Relaxed surfaces of GdCu2 (P6/mmm)

Miller indices refer to the conventional cell with roughly a = 4.3 Å, c = 3.5 Å. A slab's termination, or an adsorbate's site, needn't be the most stable one. Unless it was free, the lattice is the bulk crystal's, which may come from another functional.

A (10-11) slab (12 Cu and 6 Gd atoms), relaxed in r2SCAN with the first 6 atoms held:
18
Lattice="4.2245 0 0 -2.1122 5.1285 0 0 0 29.0532" pbc="T T F"
Cu 0 0.382 12.818
Gd 2.112 2.518 13.244
Cu 0 4.653 13.671
Cu 0 2.931 15.383
Gd 2.112 5.067 15.809
Cu 2.112 2.074 16.235
Cu 2.112 0.417 7.854
Gd 0 2.479 8.208
Cu 2.112 4.643 8.491
Cu 2.112 2.92 10.187
Gd 0 5.096 10.667
Cu 0 2.107 11.102
Cu 2.112 0.348 17.951
Gd 0 2.487 18.387
Cu 2.112 4.662 18.865
Cu 2.112 2.943 20.564
Gd 0 5.107 20.845
Cu 0 2.04 21.202

A (0001) slab (12 Cu and 6 Gd atoms), relaxed in r2SCAN with the first 6 atoms held:
18
Lattice="4.2245 0 0 0 7.2747 0 0 0 24.4186" pbc="T T F"
Gd 0 0 11.305
Gd 2.112 3.637 11.305
Cu 2.112 1.214 13.113
Cu 0 2.423 13.113
Cu 0 4.852 13.113
Cu 2.112 6.06 13.113
Gd 0 0 7.853
Gd 2.112 3.637 7.853
Cu 2.112 1.213 9.453
Cu 0 2.424 9.453
Cu 0 4.851 9.453
Cu 2.112 6.061 9.453
Gd 0 0 14.944
Gd 2.112 3.637 14.944
Cu 2.112 1.214 16.613
Cu 0 2.423 16.613
Cu 0 4.852 16.613
Cu 2.112 6.06 16.613
